Relaxed structures from a DFT study of the surface groups on Ge(100)-(2×1), with one SH and one H on each dimer, and every SH on the same side of the row

They can include metastable forms, forms that only their symmetry keeps from distorting, and reference structures, such as a clean host or a free molecule. Many lattices were held, and may come from another functional. Learned potentials proposed many of the starting structures, and made any amorphous part.

A slab (56 Ge, 24 H and 4 S atoms), relaxed in r2SCAN+rVV10 with the first 32 atoms held:
84
Lattice="11.3135 0 0 0 11.3135 0 0 0 22" pbc="T T F"
H 3.677 0.849 4.758
H 9.332 0.846 4.752
H 4.809 1.98 4.756
H 10.468 1.982 4.751
H 0.847 3.673 4.751
H 6.505 3.678 4.758
H 1.982 4.81 4.752
H 7.637 4.81 4.756
H 3.674 6.501 4.75
H 9.333 6.506 4.758
H 4.812 7.637 4.751
H 10.465 7.64 4.755
H 0.85 9.334 4.759
H 6.503 9.33 4.751
H 1.98 10.467 4.756
H 7.641 10.466 4.75
Ge 2.828 0 5.688
Ge 8.485 0 5.688
Ge 0 2.828 5.688
Ge 5.657 2.828 5.688
Ge 2.828 5.657 5.688
Ge 8.485 5.657 5.688
Ge 0 8.485 5.688
Ge 5.657 8.485 5.688
Ge 1.414 1.414 7.103
Ge 7.071 1.414 7.103
Ge 4.243 4.243 7.103
Ge 9.899 4.243 7.103
Ge 1.414 7.071 7.103
Ge 7.071 7.071 7.103
Ge 4.243 9.899 7.103
Ge 9.899 9.899 7.103
Ge 11.293 0.021 8.519
Ge 8.509 2.805 8.511
Ge 2.805 2.851 8.516
Ge 0.022 5.634 8.512
Ge 5.635 5.678 8.518
Ge 2.85 8.464 8.511
Ge 8.461 8.509 8.515
Ge 5.676 11.293 8.512
Ge 4.242 1.414 9.847
Ge 7.075 4.238 9.845
Ge 9.901 7.071 9.842
Ge 1.419 9.898 9.85
Ge 9.897 1.417 10.015
Ge 1.411 4.243 10.014
Ge 4.237 7.075 10.012
Ge 7.067 9.902 10.011
Ge 5.667 2.819 11.216
Ge 8.496 5.647 11.213
Ge 0.01 8.473 11.214
Ge 2.838 11.308 11.223
Ge 8.475 0.008 11.474
Ge 11.308 2.834 11.48
Ge 2.819 5.665 11.475
Ge 5.644 8.496 11.473
Ge 4.313 4.165 12.75
Ge 7.146 6.999 12.744
Ge 9.976 9.824 12.745
Ge 1.492 1.339 12.763
Ge 6.984 1.484 12.795
Ge 9.827 4.327 12.793
Ge 1.332 7.147 12.796
Ge 4.168 9.984 12.8
Ge 3.348 2.315 14.032
Ge 7.974 3.338 14.048
Ge 6.207 5.11 13.998
Ge 9.009 7.964 14.009
Ge 0.521 10.788 14.021
Ge 5.124 0.532 14.074
Ge 10.786 6.185 14.068
Ge 2.301 9.012 14.053
H 5.492 0.17 15.522
H 8.312 3.003 15.511
H 11.14 5.828 15.521
H 2.659 8.649 15.508
H 4.914 6.573 15.92
S 8.399 8.725 16.031
S 11.257 0.209 16.055
S 2.643 2.962 16.056
S 5.778 5.574 16.174
H 3.699 3.779 16.259
H 7.794 7.58 16.404
H 10.628 10.387 16.411

A slab (56 Ge, 24 H and 4 S atoms), relaxed in rev-vdW-DF2 with the first 32 atoms held:
84
Lattice="11.3135 0 0 0 11.3135 0 0 0 22" pbc="T T F"
H 3.677 0.849 4.758
H 9.332 0.846 4.752
H 4.809 1.98 4.756
H 10.468 1.982 4.751
H 0.847 3.673 4.751
H 6.505 3.678 4.758
H 1.982 4.81 4.752
H 7.637 4.81 4.756
H 3.674 6.501 4.75
H 9.333 6.506 4.758
H 4.812 7.637 4.751
H 10.465 7.64 4.755
H 0.85 9.334 4.759
H 6.503 9.33 4.751
H 1.98 10.467 4.756
H 7.641 10.466 4.75
Ge 2.828 0 5.688
Ge 8.485 0 5.688
Ge 0 2.828 5.688
Ge 5.657 2.828 5.688
Ge 2.828 5.657 5.688
Ge 8.485 5.657 5.688
Ge 0 8.485 5.688
Ge 5.657 8.485 5.688
Ge 1.414 1.414 7.103
Ge 7.071 1.414 7.103
Ge 4.243 4.243 7.103
Ge 9.899 4.243 7.103
Ge 1.414 7.071 7.103
Ge 7.071 7.071 7.103
Ge 4.243 9.899 7.103
Ge 9.899 9.899 7.103
Ge 11.293 0.022 8.56
Ge 2.807 2.849 8.558
Ge 8.508 2.806 8.551
Ge 0.023 5.634 8.551
Ge 5.635 5.678 8.558
Ge 2.847 8.467 8.552
Ge 8.464 8.506 8.557
Ge 5.676 11.293 8.552
Ge 4.242 1.411 9.931
Ge 7.075 4.237 9.926
Ge 9.904 7.069 9.926
Ge 1.418 9.9 9.935
Ge 9.897 1.418 10.089
Ge 1.411 4.242 10.088
Ge 4.235 7.074 10.084
Ge 7.068 9.902 10.083
Ge 5.67 2.816 11.338
Ge 8.499 5.643 11.333
Ge 0.013 8.471 11.34
Ge 2.84 11.306 11.35
Ge 8.473 0.008 11.582
Ge 11.308 2.834 11.591
Ge 2.817 5.666 11.583
Ge 5.642 8.497 11.579
Ge 1.489 1.343 12.921
Ge 4.309 4.167 12.9
Ge 7.142 7.001 12.89
Ge 9.972 9.829 12.898
Ge 6.988 1.478 12.952
Ge 9.833 4.324 12.951
Ge 1.337 7.141 12.955
Ge 4.174 9.978 12.959
Ge 3.343 2.323 14.224
Ge 7.982 3.33 14.238
Ge 6.204 5.113 14.181
Ge 8.997 7.972 14.195
Ge 2.306 9.007 14.245
Ge 0.512 10.796 14.216
Ge 5.13 0.526 14.266
Ge 10.788 6.183 14.26
H 5.519 0.146 15.72
H 8.336 2.98 15.71
H 11.16 5.807 15.721
H 2.687 8.622 15.706
H 4.857 6.609 16.071
S 2.605 3 16.249
S 8.328 8.777 16.204
S 11.22 0.249 16.254
S 5.736 5.614 16.365
H 3.667 3.832 16.451
H 7.696 7.626 16.572
H 10.565 10.424 16.609

A slab (56 Ge, 24 H and 4 S atoms), relaxed in PBEsol with the first 32 atoms held:
84
Lattice="11.3135 0 0 0 11.3135 0 0 0 22" pbc="T T F"
H 3.677 0.849 4.758
H 9.332 0.846 4.752
H 4.809 1.98 4.756
H 10.468 1.982 4.751
H 0.847 3.673 4.751
H 6.505 3.678 4.758
H 1.982 4.81 4.752
H 7.637 4.81 4.756
H 3.674 6.501 4.75
H 9.333 6.506 4.758
H 4.812 7.637 4.751
H 10.465 7.64 4.755
H 0.85 9.334 4.759
H 6.503 9.33 4.751
H 1.98 10.467 4.756
H 7.641 10.466 4.75
Ge 2.828 0 5.688
Ge 8.485 0 5.688
Ge 0 2.828 5.688
Ge 5.657 2.828 5.688
Ge 2.828 5.657 5.688
Ge 8.485 5.657 5.688
Ge 0 8.485 5.688
Ge 5.657 8.485 5.688
Ge 1.414 1.414 7.103
Ge 7.071 1.414 7.103
Ge 4.243 4.243 7.103
Ge 9.899 4.243 7.103
Ge 1.414 7.071 7.103
Ge 7.071 7.071 7.103
Ge 4.243 9.899 7.103
Ge 9.899 9.899 7.103
Ge 11.291 0.023 8.529
Ge 8.511 2.804 8.523
Ge 2.803 2.853 8.527
Ge 0.022 5.634 8.524
Ge 5.633 5.68 8.527
Ge 2.846 8.468 8.525
Ge 8.46 8.51 8.525
Ge 5.674 11.295 8.525
Ge 4.236 1.415 9.872
Ge 7.074 4.239 9.864
Ge 9.901 7.074 9.864
Ge 1.415 9.905 9.878
Ge 9.9 1.416 10.039
Ge 1.41 4.241 10.038
Ge 4.236 7.075 10.031
Ge 7.067 9.904 10.031
Ge 5.667 2.82 11.247
Ge 8.495 5.649 11.243
Ge 2.831 0.001 11.269
Ge 0.007 8.477 11.253
Ge 8.476 0.006 11.504
Ge 11.312 2.829 11.518
Ge 2.819 5.665 11.503
Ge 5.643 8.497 11.5
Ge 1.491 1.343 12.838
Ge 6.985 1.484 12.828
Ge 4.315 4.165 12.791
Ge 9.828 4.328 12.826
Ge 7.146 7.002 12.784
Ge 1.333 7.146 12.833
Ge 9.975 9.825 12.798
Ge 4.168 9.983 12.837
Ge 6.214 5.105 14.041
Ge 5.128 0.531 14.109
Ge 3.366 2.317 14.095
Ge 7.975 3.338 14.082
Ge 10.784 6.187 14.104
Ge 9.008 7.958 14.063
Ge 2.3 9.012 14.093
Ge 0.519 10.779 14.093
H 5.506 0.164 15.563
H 8.317 2.999 15.552
H 11.142 5.823 15.563
H 2.666 8.64 15.552
H 4.912 6.545 15.98
S 2.756 2.974 16.145
S 8.39 8.677 16.099
S 11.25 0.125 16.153
S 5.804 5.552 16.23
H 3.829 3.817 16.271
H 7.753 7.511 16.419
H 10.576 10.287 16.433
